Relaxed structures: Im-3m K(110) on Im-3m Ra(110)

1 cell of K(110) on 1 of Ra(110), with [1-11] along [1-1-1]; the film is strained by −2.0% and −2.0% in the plane and +1.1% along its normal. The learned potential PET-MAD placed the film on the substrate, for up to three pairs of terminations. DFT then relaxed up to 6 Å on each side of the interface, with the rest of the substrate held and the rest of the film rigid, and the same atoms of each slab alone.

The interface (K4Ra4), relaxed in r2SCAN+rVV10:
8
Lattice="4.5007 0 0 -1.5002 4.2433 0 0 0 40.32" pbc="T T F"
Ra 1.56 2.118 6.983
Ra 0 0 10.886
Ra 1.598 2.053 14.539
Ra -1.341 4.133 18.198
K 1.796 1.94 22.066
K -1.216 4.105 25.83
K 1.763 2.02 29.517
K -1.236 4.14 33.301

The slab of Im-3m Ra(110) alone (Ra4), relaxed in r2SCAN+rVV10:
4
Lattice="4.5007 0 0 -1.5002 4.2433 0 0 0 25.6" pbc="T T F"
Ra 1.56 2.118 7.107
Ra 0 0 11.01
Ra 1.499 2.107 14.693
Ra -1.127 3.954 18.39

The strained slab of Im-3m K(110) alone (K4), relaxed in r2SCAN+rVV10:
4
Lattice="4.5007 0 0 -1.5002 4.2433 0 0 0 25.6" pbc="T T F"
K 1.607 2.136 7.142
K -1.147 4.112 10.918
K 1.766 2.035 14.674
K -1.233 4.155 18.458
